Relaxed point defects in GdTaO4 (P2/c)

Each is one defect in a periodic cell, named by the atoms that it adds and removes. Nearby atoms may have rearranged, and its site needn't be the most stable one. Unless it was free, the lattice is the bulk crystal's, which may come from another functional.

One O vacancy (Gd16O63Ta16), relaxed in r2SCAN:
95
Lattice="0 -11.029 0 10.3332 5.5145 -0.0025 -1.2417 -16.5435 10.6389" pbc="T T T"
O 3.753 -7.941 0.043
O 3.752 -2.425 0.039
O 8.917 -2.432 0.038
O 8.922 3.089 0.035
O 6.389 -0.495 0.545
O 1.228 -6.022 0.565
O 6.406 -6.013 0.552
O 1.231 -0.497 0.567
Gd 4.994 -9.743 1.332
Ta 2.429 -7.233 1.342
Ta 7.592 -7.231 1.325
Gd 5.004 -4.231 1.323
Gd 10.172 -4.238 1.345
Ta 2.428 -1.713 1.33
Ta 7.57 -1.717 1.316
Gd 10.169 1.28 1.315
O 3.591 -11.511 2.114
O 3.598 -5.987 2.096
O 8.769 -6.012 2.106
O 8.754 -0.486 2.078
O 1.093 -13.439 2.621
O 1.092 -7.932 2.642
O 6.26 -7.935 2.614
O 6.249 -2.414 2.615
O 3.453 -8.584 2.711
O 8.61 -8.634 2.696
O 3.446 -3.107 2.698
O 8.6 -3.112 2.694
O 6.082 -10.552 3.213
O 0.918 -5.031 3.208
O 6.095 -5.04 3.204
O 0.851 -10.502 3.296
Gd 9.84 -1.292 3.942
Ta 2.111 -14.851 3.983
Gd 4.689 -12.325 3.993
Ta 2.111 -9.316 4.023
Ta 7.274 -9.337 3.985
Gd 4.694 -6.815 3.973
Gd 9.858 -6.818 3.992
Ta 7.283 -3.831 3.985
O 3.292 -16.074 4.754
O 3.269 -10.56 4.799
O 8.452 -10.563 4.759
O 8.45 -5.056 4.771
O 0.784 -14.168 5.288
O 5.96 -14.147 5.274
O 5.941 -8.635 5.276
O 3.128 -7.941 5.338
O 3.133 -13.456 5.361
O 8.335 -13.473 5.363
O 8.298 -7.948 5.358
O 0.585 -17.13 5.849
O 0.61 -11.541 5.892
O 5.792 -11.536 5.875
O 5.79 -6.013 5.863
Ta 1.802 -18.296 6.634
Gd 4.383 -15.275 6.642
Ta 6.98 -12.762 6.642
Gd 9.547 -9.772 6.643
Ta 6.965 -7.235 6.644
Gd 9.555 -15.29 6.652
Ta 1.803 -12.758 6.658
Gd 4.388 -9.764 6.655
O 3.007 -17.059 7.393
O 8.156 -17.051 7.424
O 2.984 -11.539 7.434
O 8.157 -11.539 7.423
O 0.45 -19.026 7.886
O 5.641 -18.971 7.935
O 0.467 -13.47 7.945
O 5.642 -13.457 7.933
O 2.827 -19.662 8.027
O 2.823 -14.159 8.022
O 7.99 -14.16 8.013
O 7.993 -8.649 8.014
O 0.305 -21.61 8.542
O 0.319 -16.097 8.521
O 5.474 -16.079 8.525
O 5.475 -10.564 8.536
Ta 1.488 -20.381 9.302
Ta 6.666 -20.376 9.309
Gd 9.24 -17.86 9.315
Gd 4.068 -17.85 9.294
Ta 1.484 -14.862 9.31
Ta 6.653 -14.86 9.303
Gd 4.077 -12.342 9.31
Gd 9.245 -12.344 9.303
O 2.674 -21.591 10.081
O 7.847 -21.597 10.084
O 2.67 -16.079 10.083
O 7.839 -16.077 10.076
O 0.16 -25.188 10.606
O 0.157 -19.657 10.581
O 5.324 -19.661 10.591
O 5.324 -14.15 10.594
